Relaxed structures: KTaO3/KTa0.5Nb0.5O3 on NdScO3(001)

Each layer is strained to the substrate's lattice, and an alloy is one ordered cell. In a superlattice, the layers' middles were held while the interfaces relaxed.

A superlattice of the two layers (K24Nb5O72Ta19), relaxed in r2SCAN:
120
Lattice="5.683 0 0 0 5.683 0 -0.0001 0 47.7821" pbc="T T T"
Ta 0.002 0 0
O 1.421 1.421 0.001
O 4.263 1.421 0.001
Ta 2.843 2.841 0.002
O 1.421 4.262 0.001
O 4.262 4.262 0.001
O 0 0 1.991
K 2.842 0 1.996
K 0 2.841 1.996
O 2.842 2.841 1.991
Nb 0 0 3.984
O 1.422 1.422 3.985
O 4.261 1.422 3.985
Ta 2.841 2.841 3.983
O 1.422 4.261 3.985
O 4.261 4.261 3.985
O 0 0 5.976
K 2.841 0 5.976
K 0 2.842 5.976
O 2.841 2.841 5.975
Ta 0 0 7.968
O 1.419 1.419 7.968
O 4.264 1.419 7.968
Nb 2.841 2.841 7.968
O 1.419 4.264 7.968
O 4.264 4.264 7.968
O 0 0 9.96
K 2.841 0 9.96
K 0 2.841 9.96
O 2.841 2.841 9.96
Nb 0 0 11.952
O 1.423 1.423 11.952
O 4.26 1.423 11.952
Ta 2.841 2.841 11.952
O 1.423 4.26 11.952
O 4.26 4.26 11.952
O 0 0 13.944
K 2.841 0 13.944
K 0 2.842 13.944
O 2.841 2.841 13.944
Ta 0 0 15.936
O 1.419 1.419 15.936
O 4.264 1.419 15.936
Nb 2.841 2.841 15.936
O 1.419 4.264 15.936
O 4.264 4.264 15.936
O 0 0 17.927
K 2.841 0 17.928
K 0 2.841 17.928
O 2.841 2.841 17.929
Nb 0 0 19.919
O 1.422 1.422 19.919
O 4.26 1.422 19.919
Ta 2.841 2.841 19.921
O 1.422 4.261 19.919
O 4.26 4.261 19.919
O 0 0 21.913
K 2.841 0 21.908
K 0 2.842 21.908
O 2.841 2.841 21.912
Ta 0 0 23.903
O 1.421 1.421 23.902
O 4.262 1.421 23.902
Ta 2.841 2.841 23.901
O 1.42 4.262 23.902
O 4.262 4.262 23.902
O 0 0 25.893
K 2.841 0 25.892
K 0 2.841 25.892
O 2.842 2.842 25.892
Ta 0 0 27.882
O 1.421 1.421 27.882
O 4.262 1.421 27.882
Ta 2.841 2.841 27.882
O 1.421 4.262 27.882
O 4.262 4.262 27.882
O 0 0 29.872
K 2.841 0 29.872
K 0 2.842 29.872
O 2.841 2.841 29.872
Ta 0 0 31.862
O 1.421 1.421 31.862
O 4.262 1.421 31.862
Ta 2.841 2.841 31.862
O 1.421 4.262 31.862
O 4.262 4.262 31.862
O 0 0 33.852
K 2.842 0 33.852
K 0 2.841 33.852
O 2.842 2.842 33.852
Ta 0 0 35.842
O 1.421 1.421 35.842
O 4.262 1.421 35.842
Ta 2.841 2.841 35.842
O 1.421 4.262 35.842
O 4.262 4.262 35.842
O 0 0 37.832
K 2.841 0 37.832
K 0 2.842 37.832
O 2.841 2.841 37.832
Ta 0 0 39.822
O 1.421 1.421 39.822
O 4.262 1.421 39.822
Ta 2.841 2.841 39.822
O 1.421 4.262 39.822
O 4.262 4.262 39.822
O 0 0 41.812
K 2.841 0 41.812
K 0 2.841 41.812
O 2.842 2.842 41.812
Ta 0 0 43.802
O 1.421 1.421 43.803
O 4.262 1.421 43.803
Ta 2.841 2.841 43.803
O 1.421 4.262 43.803
O 4.262 4.262 43.803
O 0 0 45.792
K 2.842 0 45.793
K 0 2.842 45.793
O 2.841 2.841 45.793
